Relaxed structures from a DFT study of these cases:
- bulk tetragonal (P4mm) PbZr0.5Ti0.5O3; ordered alloy, stress-free
- bulk cubic perovskite SrMoO3; stress-free
- a shorted capacitor of tetragonal (P4mm) PbZr0.5Ti0.5O3 (001) between MoO2-ended SrMoO3(001) electrodes; 17 cation planes thick, ending in PbO, ordered alloy, cubic perovskite SrMoO3 strained to fit the film, abrupt single-domain model

They can include metastable forms, forms that only their symmetry keeps from distorting, and reference structures, such as a clean host or a free molecule. Many lattices were held, and may come from another functional. Learned potentials proposed many of the starting structures, and made any amorphous part.

A periodic stack of film and electrode (8 Mo, 72 O, 18 Pb, 6 Sr, 8 Ti and 8 Zr atoms), relaxed in r2SCAN+rVV10 with its third lattice vector free:
120
Lattice="5.6398 0 0 0 5.6398 0 0 0 49.6996" pbc="T T T"
Pb 0 0 0.019
Pb 2.82 2.82 0.019
O 1.364 1.456 1.618
O 4.276 1.456 1.618
O 1.364 4.184 1.618
O 4.276 4.184 1.618
Zr 2.82 0 1.9
Ti 0 2.82 1.965
O 0 2.82 3.737
O 2.82 0 3.894
Pb 0 0 4.24
Pb 2.82 2.82 4.24
O 1.362 1.458 5.834
O 4.278 1.458 5.834
O 1.362 4.181 5.834
O 4.278 4.181 5.834
Zr 2.82 0 6.119
Ti 0 2.82 6.191
O 0 2.82 7.96
O 2.82 0 8.122
Pb 0 0 8.467
Pb 2.82 2.82 8.467
O 1.362 1.458 10.06
O 4.278 1.458 10.06
O 1.362 4.181 10.06
O 4.278 4.181 10.06
Zr 2.82 0 10.343
Ti 0 2.82 10.417
O 0 2.82 12.186
O 2.82 0 12.348
Pb 0 0 12.695
Pb 2.82 2.82 12.695
O 1.362 1.458 14.288
O 4.278 1.458 14.288
O 1.362 4.181 14.288
O 4.278 4.181 14.288
Zr 2.82 0 14.57
Ti 0 2.82 14.647
O 0 2.82 16.415
O 2.82 0 16.576
Pb 0 0 16.921
Pb 2.82 2.82 16.921
O 1.362 1.458 18.514
O 4.278 1.458 18.514
O 1.362 4.181 18.514
O 4.278 4.181 18.514
Zr 2.82 0 18.796
Ti 0 2.82 18.873
O 0 2.82 20.641
O 2.82 0 20.802
Pb 0 0 21.151
Pb 2.82 2.82 21.151
O 1.362 1.458 22.744
O 4.278 1.458 22.744
O 1.362 4.181 22.744
O 4.278 4.181 22.744
Zr 2.82 0 23.02
Ti 0 2.82 23.105
O 0 2.82 24.875
O 2.82 0 25.028
Pb 0 0 25.378
Pb 2.82 2.82 25.378
O 1.362 1.458 26.975
O 4.278 1.458 26.975
O 1.362 4.181 26.975
O 4.278 4.181 26.975
Zr 2.82 0 27.232
Ti 0 2.82 27.334
O 0 2.82 29.122
O 2.82 0 29.242
Pb 0 0 29.577
Pb 2.82 2.82 29.577
O 1.362 1.457 31.196
O 4.277 1.457 31.196
O 1.362 4.182 31.196
O 4.277 4.182 31.196
Zr 2.82 0 31.424
Ti 0 2.82 31.488
O 0 2.82 33.327
O 2.82 0 33.436
Pb 0 0 33.727
Pb 2.82 2.82 33.727
Mo 2.82 0 35.53
O 1.413 1.407 35.471
O 4.227 1.407 35.471
Mo 0 2.82 35.478
O 1.413 4.233 35.471
O 4.227 4.233 35.471
O 2.82 0 37.514
O 0 2.82 37.482
Sr 0 0 37.584
Sr 2.82 2.82 37.584
Mo 2.82 0 39.489
O 1.409 1.41 39.473
O 4.23 1.41 39.473
Mo 0 2.82 39.48
O 1.409 4.229 39.473
O 4.23 4.229 39.473
Sr 0 0 41.527
O 2.82 0 41.461
O 0 2.82 41.452
Sr 2.82 2.82 41.527
O 1.409 1.411 43.431
O 4.23 1.411 43.431
O 1.409 4.229 43.431
O 4.23 4.229 43.431
Mo 2.82 0 43.459
Mo 0 2.82 43.453
O 2.82 0 45.42
O 0 2.82 45.417
Sr 0 0 45.529
Sr 2.82 2.82 45.529
O 1.41 1.41 47.304
O 4.23 1.41 47.304
O 1.41 4.23 47.304
O 4.23 4.23 47.304
Mo 2.82 0 47.402
Mo 0 2.82 47.432
O 2.82 0 49.34
O 0 2.82 49.302
